Relaxed surfaces of Nb3Hf2TiN3O9 (P21)

Miller indices refer to the conventional cell with roughly a = 5.0 Å, b = 5.0 Å, c = 15.7 Å, beta = 99.2°. A slab's termination, or an adsorbate's site, needn't be the most stable one. Unless it was free, the lattice is the bulk crystal's, which may come from another functional.

A (100) slab (12 Hf, 18 N, 18 Nb, 54 O and 6 Ti atoms), relaxed in r2SCAN:
108
Lattice="5.0557 0 0 0 15.7393 0 0 0 29.3803" pbc="T T F"
O 1.311 0.747 7.596
O 0.917 3.444 7.637
O 1.243 11.14 7.613
O 0.909 13.845 7.558
O 1.004 8.494 7.729
O 1.487 6.011 7.815
Hf 2.171 2.288 8.695
Nb 0.337 10.014 8.75
Hf 2.145 12.697 8.661
Nb 0.375 15.317 8.666
Nb 0.404 4.886 8.8
Ti 2.072 7.536 8.888
O 3.78 13.875 9.32
N 3.804 0.715 9.364
O 3.793 3.458 9.385
O 3.712 8.571 9.441
N 3.771 11.145 9.366
N 3.852 6.032 9.57
N 1.336 14.16 10.033
O 1.258 1.017 10.082
N 1.355 3.713 10.119
N 1.274 8.877 10.142
O 1.238 11.453 10.084
O 1.219 6.309 10.222
Nb 2.812 15.35 10.724
Hf 4.788 2.24 10.821
Nb 2.802 10.023 10.772
Hf 4.764 12.684 10.794
Nb 2.811 4.92 10.858
Ti 4.701 7.388 10.885
O 3.348 1.277 11.855
O 4.062 3.957 11.937
O 4.076 9.091 11.872
O 3.348 11.711 11.851
O 4.025 14.396 11.864
O 3.357 6.595 11.974
O 1.519 10.112 12.516
O 0.794 12.776 12.541
O 1.496 15.414 12.509
O 0.809 2.341 12.571
O 1.574 4.971 12.601
O 0.799 7.462 12.552
Hf 2.282 1.392 13.606
Ti 2.181 6.663 13.629
Nb 0.249 9.171 13.609
Hf 2.275 11.834 13.599
Nb 0.264 14.479 13.638
Nb 0.269 4.048 13.685
O 3.777 2.63 14.409
O 3.738 7.746 14.412
N 3.831 10.322 14.399
O 3.783 13.064 14.399
N 3.838 15.62 14.43
N 3.836 5.192 14.489
N 1.309 8.044 14.892
O 1.255 0.172 14.982
N 1.303 2.914 14.981
O 1.21 5.49 14.969
O 1.25 10.606 14.971
N 1.31 13.355 14.951
Nb 2.797 9.188 15.696
Nb 2.792 14.496 15.742
Hf 4.803 1.401 15.781
Nb 2.776 4.065 15.771
Ti 4.709 6.572 15.751
Hf 4.81 11.844 15.774
O 3.322 0.46 16.839
O 3.327 5.774 16.828
O 4.102 8.265 16.779
O 3.337 10.895 16.809
O 4.047 3.124 16.864
O 4.024 13.561 16.871
O 0.829 6.641 17.406
O 1.534 9.279 17.443
O 0.82 1.525 17.53
O 1.548 4.145 17.508
O 0.82 11.959 17.525
O 1.497 14.579 17.516
Ti 2.173 5.848 18.495
Nb 0.283 8.316 18.522
Hf 2.236 0.551 18.587
Nb 0.274 3.213 18.609
Hf 2.26 10.996 18.559
Nb 0.284 13.625 18.657
N 3.802 4.359 19.238
O 3.746 6.927 19.158
O 3.766 1.783 19.296
N 3.883 9.523 19.261
O 3.786 12.219 19.298
N 3.864 14.816 19.348
N 1.324 7.204 19.81
O 1.184 4.665 19.939
N 1.243 2.091 20.015
O 1.265 9.778 19.995
N 1.277 12.521 20.017
O 1.252 15.101 20.06
Ti 4.6 5.699 20.493
Nb 2.865 3.222 20.631
Nb 2.932 8.35 20.58
Hf 4.673 0.539 20.719
Hf 4.699 10.948 20.685
Nb 2.903 13.659 20.714
O 4.014 7.225 21.565
O 3.532 4.742 21.651
O 3.445 9.792 21.744
O 3.771 2.096 21.768
O 3.839 12.489 21.784
O 3.437 15.13 21.822

A (10-1) slab (12 Hf, 18 N, 18 Nb, 54 O and 6 Ti atoms), relaxed in r2SCAN:
108
Lattice="5.0557 0 0 0 15.7021 0 0 0 31.114" pbc="T T F"
O 1.305 3.906 7.287
O 1.13 1.069 8.142
Nb 0.375 5.145 8.364
N 3.874 6.5 8.565
Hf 2.197 2.662 8.792
O 1.26 6.788 8.856
O 0.967 14.136 8.914
O 3.884 3.955 9.054
O 4.285 9.836 9.398
Ti 4.718 8.112 9.514
Nb 0.356 0.109 9.581
O 1.385 11.47 9.748
N 1.361 4.358 9.817
N 3.743 1.389 9.887
Nb 2.8 5.903 10.029
Hf 2.182 13.288 10.34
O 1.233 1.853 10.498
O 3.808 14.615 10.61
O 3.386 7.688 10.733
O 0.923 8.707 10.763
Hf 4.769 3.246 10.902
Nb 0.238 10.697 10.944
N 1.332 15.104 11.213
O 4.031 5.195 11.379
N 3.793 11.999 11.455
Nb 2.783 0.727 11.556
O 1.482 6.408 11.673
O 1.258 12.56 12.015
O 3.3 2.658 12.123
Ti 2.174 8.349 12.215
Hf 4.787 13.889 12.385
O 0.756 3.869 12.528
O 3.699 9.572 12.494
N 1.265 10.088 12.696
O 4.027 0.174 12.888
Nb 0.219 5.874 13.004
Nb 2.759 11.344 13.096
O 1.491 1.335 13.218
N 3.783 7.203 13.432
O 3.337 13.308 13.651
Hf 2.272 3.335 13.767
O 1.165 7.67 13.774
O 0.777 14.54 14.026
O 3.747 4.759 14.169
Ti 4.657 8.924 14.151
O 4.039 10.832 14.525
Nb 0.247 0.802 14.566
N 1.274 5.209 14.586
O 1.494 11.986 14.758
N 3.831 2.147 14.977
Nb 2.738 6.532 15.029
Hf 2.28 13.956 15.281
O 1.241 2.592 15.426
O 3.291 8.496 15.465
O 0.763 9.492 15.649
O 3.769 15.396 15.688
Hf 4.808 4.032 15.833
N 1.303 0.139 16.137
Nb 0.21 11.456 16.085
O 4.022 6.002 16.356
Nb 2.774 1.484 16.548
N 3.802 12.779 16.528
O 1.511 7.156 16.589
O 1.219 13.229 16.945
Ti 2.129 9.064 16.963
O 3.304 3.448 17.088
O 3.693 10.318 17.34
Hf 4.8 14.653 17.347
O 0.81 4.68 17.462
N 1.255 10.785 17.682
O 4.019 0.951 17.896
Nb 0.231 6.644 18.018
Nb 2.747 12.114 18.11
O 1.499 2.112 18.226
N 3.793 7.9 18.418
O 1.171 8.416 18.62
O 3.284 14.119 18.586
Hf 2.259 4.098 18.729
Ti 4.702 9.639 18.899
O 0.772 15.33 18.991
O 3.786 5.428 19.099
O 4.01 11.58 19.441
Nb 0.256 1.559 19.558
N 1.265 5.989 19.659
O 1.503 12.793 19.735
N 3.86 2.883 19.901
Nb 2.766 7.291 20.17
Hf 2.241 14.742 20.212
O 3.451 9.281 20.351
O 0.858 10.299 20.381
O 1.28 3.372 20.504
O 3.761 0.433 20.616
Hf 4.71 4.7 20.774
Nb 0.272 12.085 21.085
N 1.215 0.897 21.227
N 3.889 13.63 21.297
O 3.913 6.518 21.366
Nb 2.883 2.177 21.533
Ti 2.19 9.876 21.6
O 1.757 8.152 21.716
O 1.356 14.033 22.06
O 3.495 3.852 22.2
O 3.787 11.2 22.258
Hf 4.725 15.326 22.322
N 1.346 11.488 22.549
Nb 2.903 12.843 22.75
O 3.658 1.217 22.972
O 3.833 14.082 23.827

A (113) slab (16 Hf, 24 N, 24 Nb, 72 O and 8 Ti atoms), relaxed in r2SCAN with the first 60 atoms held:
144
Lattice="7.1175 0 0 -1.8108 19.9514 0 0 0 25.6797" pbc="T T F"
O 4.125 9.196 10.708
O 1.1 15.889 10.796
O -0.108 2.629 10.855
O 0.364 8.226 10.976
O 3.279 1.706 11.068
O 4.465 14.912 11.065
Ti 5.057 2.686 11.325
Ti 1.737 3.042 11.302
Hf 2.188 9.218 11.324
Hf 6 9.661 11.354
Hf -0.833 15.905 11.413
Hf 2.978 16.349 11.443
Nb 0.761 6.125 11.541
Nb 4.006 5.664 11.55
Nb 4.854 12.81 11.63
Nb 0.983 12.338 11.654
Nb 5.077 19.022 11.744
Nb 1.813 19.496 11.72
N 2.538 7.013 11.877
O 5.791 6.236 12.019
N -0.48 13.693 11.974
N 5.402 0.425 12.056
O 2.764 12.934 12.098
O -0.229 19.583 12.204
N 3.73 3.847 12.372
O 0.782 4.423 12.494
N 0.712 10.513 12.476
O 4.841 11.113 12.549
N 4.796 17.202 12.562
O 1.834 17.799 12.644
O 1.426 2.078 13.036
O 5.547 8.755 13.113
O 2.53 15.443 13.207
O 5.729 2.644 13.264
O 2.81 9.34 13.328
O -0.213 16.031 13.412
O 0.599 6.959 13.476
O 3.483 0.392 13.623
O 4.691 13.652 13.564
O 3.955 5.989 13.744
O 0.939 12.676 13.833
O 5.059 19.421 13.836
Ti 1.53 0.45 14.093
Ti 5.329 0.806 14.07
Hf 5.779 6.981 14.092
Hf 2.474 7.424 14.122
Hf 2.758 13.668 14.181
Hf -0.548 14.112 14.211
Nb 0.48 3.428 14.318
Nb 4.352 3.889 14.309
Nb 4.574 10.102 14.422
Nb 1.327 10.574 14.399
Nb 1.551 16.786 14.512
Nb 5.404 17.259 14.488
N 6.13 4.777 14.645
N 3.112 11.457 14.742
O 2.265 4 14.787
N 0.065 18.14 14.824
O -0.763 10.698 14.866
O 3.362 17.347 14.972
O 1.045 6.501 7.471
O 5.238 13.305 7.484
O 4.096 0.042 7.605
O 5.054 7.164 7.628
O 0.451 11.495 7.83
O 2.418 13.951 7.779
O 1.271 0.657 7.888
O 4.583 18.148 7.924
O 3.213 4.856 7.984
O 3.882 10.472 8.049
O -0.16 3.749 8.085
O 0.885 17.157 8.158
Hf 5.661 11.545 8.486
Ti 1.252 4.853 8.57
Ti 4.73 5.429 8.598
Hf 2.178 11.994 8.577
Hf 2.676 18.219 8.593
Nb 4.322 8.551 8.734
Hf -0.799 18.634 8.668
Nb 0.429 7.725 8.755
Nb 4.506 14.44 8.826
Nb 3.3 1.155 8.935
Nb 1.347 15.208 8.882
Nb 0.128 1.882 8.97
N 6.091 9.233 8.998
O 2.145 8.487 9.093
O -0.854 15.172 9.19
N 3.08 15.985 9.17
O 5.106 1.882 9.311
N 1.867 2.674 9.305
N 0.062 6.057 9.647
N 4.203 12.75 9.702
O 4.156 6.721 9.786
O 1.244 13.384 9.837
N 1.171 19.426 9.797
O 0.041 0.084 9.931
O 4.892 4.344 10.195
O 1.948 10.993 10.303
O -1.055 17.673 10.408
O 2.075 4.887 10.476
O -0.832 11.572 10.494
O 3.272 18.277 10.598
N 0.243 1.616 15.122
O 4.384 2.202 15.226
N 4.33 8.269 15.208
O 1.31 8.875 15.266
N 1.299 14.993 15.31
O 5.42 15.568 15.364
O 3.26 19.825 15.738
O 2.124 6.473 15.85
O -0.898 13.153 15.932
O 2.245 0.398 15.957
O 6.448 7.069 16.026
O 3.416 13.751 16.103
O 4.236 4.596 16.369
O 0.416 3.761 16.537
O 1.199 11.273 16.469
O 5.293 18.05 16.5
O 4.482 10.426 16.62
O 1.463 17.3 16.681
Ti -0.027 18.625 16.746
Hf 2.239 4.67 16.883
Hf 6.121 5.288 16.88
Ti 3.257 18.216 16.875
Hf -0.804 11.346 16.97
Hf 3.091 11.984 16.974
Nb 4.266 1.193 17.122
Nb 0.895 1.59 17.089
Nb 1.13 7.772 17.218
Nb 4.881 8.25 17.17
Nb 5.218 14.471 17.303
Nb 1.87 14.959 17.283
N 2.564 2.475 17.535
O 5.926 1.861 17.639
N -0.54 9.096 17.632
O 2.822 8.447 17.729
N 3.552 15.754 17.7
O -0.222 15.152 17.816
N 0.881 6.038 17.962
O 4.936 6.581 18.007
N 4.967 12.707 18.033
N 2.386 19.433 17.972
O -0.811 19.908 17.992
O 1.917 13.284 18.099
